Relaxed surfaces of FeB2 (Pnma)

Miller indices refer to the conventional cell with roughly a = 4.8 Å, b = 4.8 Å, c = 3.7 Å. A slab's termination, or an adsorbate's site, needn't be the most stable one. Unless it was free, the lattice is the bulk crystal's, which may come from another functional.

A (100) slab (24 B and 12 Fe atoms), relaxed in r2SCAN:
36
Lattice="3.7141 0 0 0 4.7754 0 0 0 27.6561" pbc="T T F"
B 0.45 2.756 7.26
B 0.45 4.407 7.26
Fe 2.305 3.582 7.768
Fe 1.385 1.194 7.984
B 3.251 0.352 8.566
B 3.251 2.036 8.566
B 1.47 2.716 9.49
B 1.47 4.447 9.49
Fe 3.257 3.582 10.147
Fe 0.463 1.194 10.324
B 2.262 0.331 11.013
B 2.262 2.057 11.013
B 0.399 2.716 11.855
B 0.399 4.447 11.855
Fe 2.322 3.582 12.539
Fe 1.394 1.194 12.723
B 3.318 0.328 13.404
B 3.318 2.06 13.404
B 1.461 2.716 14.252
B 1.461 4.447 14.252
Fe 3.251 3.582 14.933
Fe 0.465 1.194 15.117
B 2.256 0.328 15.801
B 2.256 2.06 15.801
B 0.405 2.719 16.643
B 0.405 4.444 16.643
Fe 2.32 3.582 17.332
Fe 1.4 1.194 17.509
B 3.327 0.328 18.166
B 3.327 2.059 18.166
B 1.394 2.74 19.09
B 1.394 4.424 19.09
Fe 3.242 3.582 19.672
Fe 0.448 1.194 19.888
B 2.307 0.368 20.397
B 2.307 2.019 20.397

A (210) slab (40 B and 20 Fe atoms), relaxed in r2SCAN:
60
Lattice="3.7141 0 0 0 10.6839 0 0 0 23.7883" pbc="T T F"
Fe 1.371 2.103 7.306
Fe 0.486 7.445 7.306
B 0.43 3.792 7.388
B 1.427 9.134 7.388
B 3.131 0.905 7.522
B 2.44 6.247 7.522
B 1.463 0.111 7.709
B 0.394 5.453 7.709
B 3.204 2.511 8.035
Fe 2.291 4.352 8.032
B 2.368 7.853 8.035
Fe 3.28 9.694 8.032
B 1.464 2.767 9.22
B 0.393 8.109 9.22
Fe 0.449 1.017 9.327
Fe 1.408 6.359 9.327
B 3.322 5.3 9.512
B 2.249 10.642 9.512
B 1.466 4.324 9.993
B 0.391 9.666 9.993
Fe 3.247 3.256 10.193
Fe 2.324 8.598 10.193
B 2.256 1.492 10.309
B 3.315 6.834 10.309
B 0.392 1.701 11.34
B 1.465 7.043 11.34
Fe 0.463 5.292 11.45
Fe 1.394 10.634 11.45
B 2.255 4.217 11.665
B 3.316 9.559 11.665
B 0.398 3.248 12.124
B 1.459 8.59 12.124
Fe 2.32 2.173 12.339
Fe 3.251 7.515 12.339
B 3.322 0.422 12.448
B 2.249 5.764 12.448
B 1.458 0.632 13.479
B 0.399 5.973 13.479
Fe 1.39 4.209 13.595
Fe 0.467 9.551 13.595
B 3.323 3.141 13.796
B 2.248 8.483 13.796
B 1.465 2.165 14.276
B 0.392 7.507 14.276
Fe 3.265 1.106 14.461
Fe 2.306 6.448 14.461
B 3.321 4.698 14.568
B 2.25 10.04 14.568
Fe 0.434 3.113 15.756
B 1.347 4.954 15.753
Fe 1.423 8.455 15.756
B 0.511 10.296 15.753
B 2.251 2.012 16.079
B 3.32 7.354 16.079
B 0.583 1.218 16.266
B 1.274 6.56 16.266
B 2.287 3.673 16.4
B 3.284 9.015 16.4
Fe 2.343 0.02 16.483
Fe 3.228 5.362 16.483

A (110) slab (32 B and 16 Fe atoms), relaxed in r2SCAN:
48
Lattice="3.7141 0 0 0 6.7625 0 0 0 27.0381" pbc="T T F"
B 1.449 1.96 7.576
Fe 3.313 2.654 7.607
B 1.496 3.74 7.574
B 3.111 4.606 7.63
Fe 1.382 5.788 7.743
B 0.363 0.745 8.103
B 3.266 6 8.603
Fe 2.323 0.946 9.201
B 2.28 3.094 9.257
B 0.357 2.009 9.401
Fe 0.456 4.172 9.387
B 1.477 5.857 9.8
B 2.242 4.309 10.472
B 3.298 1.363 10.934
Fe 3.251 5.997 10.913
B 1.464 0.312 11.04
Fe 1.391 2.469 11.055
B 0.397 4.164 11.51
B 3.317 2.602 12.147
Fe 2.32 4.292 12.61
B 2.256 6.448 12.601
Fe 0.463 0.775 12.74
B 0.395 5.384 12.739
B 1.459 2.466 13.208
B 2.255 0.907 13.831
Fe 3.251 2.597 14.298
B 3.319 4.751 14.299
B 1.458 3.686 14.437
Fe 1.394 5.843 14.428
B 0.397 0.77 14.891
B 3.317 5.97 15.528
Fe 2.323 0.903 15.983
B 2.25 3.06 15.998
B 0.417 2.009 16.104
Fe 0.463 4.138 16.125
B 1.472 5.826 16.566
B 2.237 4.278 17.238
B 3.357 1.364 17.637
Fe 3.258 5.963 17.652
B 1.434 0.278 17.781
Fe 1.391 2.426 17.837
B 0.448 4.135 18.435
B 3.351 2.628 18.935
Fe 2.332 4.347 19.296
Fe 0.401 0.718 19.431
B 0.603 5.529 19.408
B 2.265 1.413 19.462
B 2.218 6.394 19.464

A (101) slab (32 B and 16 Fe atoms), relaxed in r2SCAN:
48
Lattice="4.7754 0 0 0 6.0597 0 0 0 25.5594" pbc="T T F"
B 0.264 4.908 7.327
B 2.123 4.908 7.327
Fe 3.582 0.14 7.932
B 0.328 1.52 7.95
B 2.06 1.52 7.95
Fe 1.194 3.391 8.132
Fe 3.582 2.564 8.674
Fe 1.194 5.882 8.835
B 2.719 4.504 9.017
B 4.444 4.504 9.017
B 2.719 0.99 9.712
B 4.444 0.99 9.712
B 0.336 2.741 10
B 2.052 2.741 10
B 0.322 5.291 10.631
B 2.066 5.291 10.631
Fe 3.582 3.982 10.861
Fe 1.194 1.112 11.035
Fe 3.582 0.388 11.618
Fe 1.194 3.578 11.743
B 2.716 2.28 11.988
B 4.447 2.28 11.988
B 2.715 4.818 12.607
B 4.449 4.818 12.607
B 0.327 0.472 12.953
B 2.061 0.472 12.953
B 0.328 3.011 13.571
B 2.06 3.011 13.571
Fe 3.582 1.713 13.816
Fe 1.194 4.902 13.941
Fe 3.582 4.178 14.525
Fe 1.194 1.309 14.698
B 2.71 0 14.928
B 4.453 0 14.928
B 2.723 2.549 15.559
B 4.44 2.549 15.559
B 0.331 4.3 15.848
B 2.057 4.3 15.848
B 0.331 0.786 16.542
B 2.057 0.786 16.542
Fe 3.582 5.468 16.724
Fe 1.194 2.726 16.886
Fe 3.582 1.899 17.428
B 2.716 3.77 17.609
B 4.448 3.77 17.609
Fe 1.194 5.15 17.627
B 2.652 0.382 18.232
B 4.511 0.382 18.232
